Relaxed crystal structures

Li5Mg5Ga2 (C2/m), relaxed in r2SCAN:
{"group": "C2/m", "cell": {"a": 14.053, "b": 4.68, "c": 8.288, "beta": 124.6}, "sites": [["Li", "2a", 0, 0, 0], ["Li", "4i", 0.0688, 0, 0.39], ["Li", "4i", 0.2456, 0, 0.21], ["Mg", "2d", 0, 0.5, 0.5], ["Mg", "4i", 0.3188, 0, 0.6499], ["Mg", "4i", 0.3999, 0, 0.0745], ["Ga", "4i", 0.1525, 0, 0.7797]]}

Cs6GaO3 (Immm), relaxed in r2SCAN:
{"group": "Immm", "cell": {"a": 21.735, "b": 10.889, "c": 10.611}, "sites": [["Cs", "16o", 0.1131, 0.2539, 0.2051], ["Cs", "4e", 0.2228, 0, 0], ["Cs", "4i", 0, 0, 0.3019], ["Ga", "4e", 0.0619, 0, 0], ["O", "4g", 0, 0.126, 0], ["O", "8m", 0.1084, 0, 0.1438]]}

Rb6GaP2 (Ibam), relaxed in r2SCAN:
{"group": "Ibam", "cell": {"a": 13.438, "b": 21.526, "c": 6.636}, "sites": [["Rb", "8j", 0.8447, 0.0924, 0], ["Rb", "8j", 0.3549, 0.0841, 0], ["Rb", "8j", 0.1093, 0.2205, 0], ["Ga", "4a", 0, 0, 0.25], ["P", "8j", 0.0954, 0.0603, 0]]}

Rb4NaGaP2 (Ibam), relaxed in r2SCAN:
{"group": "Ibam", "cell": {"a": 6.747, "b": 31.243, "c": 6.471}, "sites": [["Rb", "8j", 0.7447, 0.0827, 0], ["Rb", "8j", 0.2427, 0.1881, 0], ["Na", "4b", 0.5, 0, 0.25], ["Ga", "4a", 0, 0, 0.25], ["P", "8j", 0.1983, 0.0413, 0]]}

Rb4NaGaP2 (Ibam), relaxed in PBEsol:
{"group": "Ibam", "cell": {"a": 6.695, "b": 30.484, "c": 6.408}, "sites": [["Rb", "8j", 0.7474, 0.0842, 0], ["Rb", "8j", 0.2456, 0.1888, 0], ["Na", "4b", 0.5, 0, 0.25], ["Ga", "4a", 0, 0, 0.25], ["P", "8j", 0.1985, 0.0427, 0]]}

Cu5NiGa2S8 (I-4m2), relaxed in r2SCAN:
{"group": "I-4m2", "cell": {"a": 7.4, "c": 10.464}, "sites": [["Ni", "2a", 0, 0, 0], ["Cu", "2b", 0, 0, 0.5], ["Cu", "8h", 0.2491, 0.7491, 0.25], ["Ga", "4f", 0, 0.5, 0.0014], ["S", "8i", 0.246, 0, 0.1252], ["S", "8i", 0.2476, 0, 0.6259]]}

LiCu2GaS4 (I-4), relaxed in r2SCAN:
{"group": "I-4", "cell": {"a": 5.268, "c": 10.704}, "sites": [["Ga", "2a", 0, 0, 0], ["Cu", "2b", 0, 0, 0.5], ["Li", "2c", 0, 0.5, 0.25], ["Cu", "2d", 0, 0.5, 0.75], ["S", "8g", 0.2625, 0.2414, 0.1213]]}

Cu4MgNiGa2S8 (I-4m2), relaxed in r2SCAN:
{"group": "I-4m2", "cell": {"a": 7.468, "c": 10.624}, "sites": [["Ni", "2a", 0, 0, 0], ["Mg", "2b", 0, 0, 0.5], ["Cu", "8h", 0.2559, 0.7559, 0.25], ["Ga", "4f", 0, 0.5, 0.0045], ["S", "8i", 0.2459, 0, 0.123], ["S", "8i", 0.2578, 0, 0.632]]}

Cu5CoGa2S8 (I-4m2), relaxed in r2SCAN:
{"group": "I-4m2", "cell": {"a": 7.392, "c": 10.557}, "sites": [["Co", "2a", 0, 0, 0], ["Cu", "2b", 0, 0, 0.5], ["Cu", "8h", 0.2476, 0.7476, 0.25], ["Ga", "4f", 0, 0.5, 0.0008], ["S", "8i", 0.2474, 0, 0.1259], ["S", "8i", 0.2477, 0, 0.6252]]}

Cu14CoGa5S20 (I-4), relaxed in r2SCAN:
{"group": "I-4", "cell": {"a": 11.65, "c": 10.589}, "sites": [["Ga", "2a", 0, 0, 0], ["Ga", "8g", 0.3995, 0.8009, 0.0009], ["Co", "2b", 0, 0, 0.5], ["Cu", "8g", 0.4006, 0.7998, 0.5003], ["Cu", "2c", 0, 0.5, 0.25], ["Cu", "2d", 0, 0.5, 0.75], ["Cu", "8g", 0.1015, 0.1998, 0.2495], ["Cu", "8g", 0.2008, 0.9006, 0.2498], ["S", "8g", 0.1518, 0.0505, 0.1255], ["S", "8g", 0.5513, 0.8506, 0.1259], ["S", "8g", 0.9511, 0.6506, 0.1265], ["S", "8g", 0.3521, 0.4508, 0.1251], ["S", "8g", 0.7519, 0.2502, 0.1261]]}

Li2Cu9NiGa4S16 (I-42m), relaxed in r2SCAN:
{"group": "I-42m", "cell": {"a": 10.533, "c": 10.478}, "sites": [["Ni", "2a", 0, 0, 0], ["Cu", "2b", 0, 0, 0.5], ["Li", "4c", 0, 0.5, 0], ["Cu", "16j", 0.2476, -0.0002, 0.2504], ["Ga", "8i", 0.2499, 0.2499, 0.9946], ["S", "8i", 0.1209, 0.1209, 0.1224], ["S", "8i", 0.1245, 0.1245, 0.6233], ["S", "16j", 0.6275, 0.1278, 0.1318]]}

Li2Cu9NiGa4S16 (P-42m), relaxed in r2SCAN:
{"group": "P-42m", "cell": {"a": 5.186, "c": 21.606}, "sites": [["Li", "1a", 0, 0, 0], ["Li", "1d", 0.5, 0.5, 0], ["Ga", "4m", 0, 0.5, 0.1343], ["Cu", "2g", 0, 0, 0.2637], ["Cu", "2h", 0.5, 0.5, 0.264], ["Cu", "4m", 0, 0.5, 0.3821], ["Ni", "1c", 0, 0, 0.5], ["Cu", "1b", 0.5, 0.5, 0.5], ["S", "4n", 0.25, 0.25, 0.0711], ["S", "4n", 0.2501, 0.2501, 0.8017], ["S", "4n", 0.2496, 0.2496, 0.3228], ["S", "4n", 0.243, 0.243, 0.5574]]}

Li2Cu9NiGa4S16 (Pm), relaxed in r2SCAN:
{"group": "Pm", "cell": {"a": 6.473, "b": 14.598, "c": 6.148, "beta": 90.03}, "sites": [["Li", "1a", 0.328, 0, 0], ["Li", "1a", 0.6665, 0, 0.5004], ["S", "1a", 0.3183, 0, 0.3855], ["S", "1a", 0.6764, 0, 0.8855], ["Ga", "2c", 0.8324, 0.1321, -0.0007], ["Ga", "2c", 0.1629, 0.132, 0.4997], ["S", "2c", 0.8321, 0.1348, 0.3729], ["S", "2c", 0.163, 0.1352, 0.8732], ["Cu", "2c", 0.3276, 0.2617, 0.0129], ["Cu", "2c", 0.667, 0.2605, 0.5133], ["S", "2c", 0.3359, 0.2576, 0.381], ["S", "2c", 0.6586, 0.2576, 0.8808], ["Cu", "2c", 0.8332, 0.3794, 0.0243], ["Cu", "2c", 0.1582, 0.3797, 0.5194], ["S", "2c", 0.8368, 0.3824, 0.3857], ["S", "2c", 0.1569, 0.3839, 0.8848], ["Ni", "1b", 0.331, 0.5, 0.0116], ["Cu", "1b", 0.656, 0.5, 0.5222], ["S", "1b", 0.3322, 0.5, 0.3707], ["S", "1b", 0.6511, 0.5, 0.888]]}

Cu5NiGa2S8 (Imm2), relaxed in r2SCAN:
{"group": "Imm2", "cell": {"a": 7.351, "b": 7.376, "c": 10.531}, "sites": [["Ga", "2a", 0, 0, 0], ["Ga", "2b", 0, 0.5, 0.4977], ["Ni", "2b", 0, 0.5, 0.0088], ["Cu", "2a", 0, 0, 0.5089], ["Cu", "8e", 0.2498, 0.2606, 0.2537], ["S", "4c", 0.2507, 0, 0.1315], ["S", "4c", 0.2551, 0, 0.6258], ["S", "4d", 0, 0.2571, 0.8791], ["S", "4d", 0, 0.2459, 0.3782]]}

Cu5NiGa2S8 (P-42m), relaxed in r2SCAN:
{"group": "P-42m", "cell": {"a": 5.201, "c": 10.563}, "sites": [["Ga", "1a", 0, 0, 0], ["Ga", "1d", 0.5, 0.5, 0], ["Cu", "4m", 0, 0.5, 0.2621], ["Ni", "1c", 0, 0, 0.5], ["Cu", "1b", 0.5, 0.5, 0.5], ["S", "4n", 0.2506, 0.2506, 0.1303], ["S", "4n", 0.2447, 0.2447, 0.6176]]}
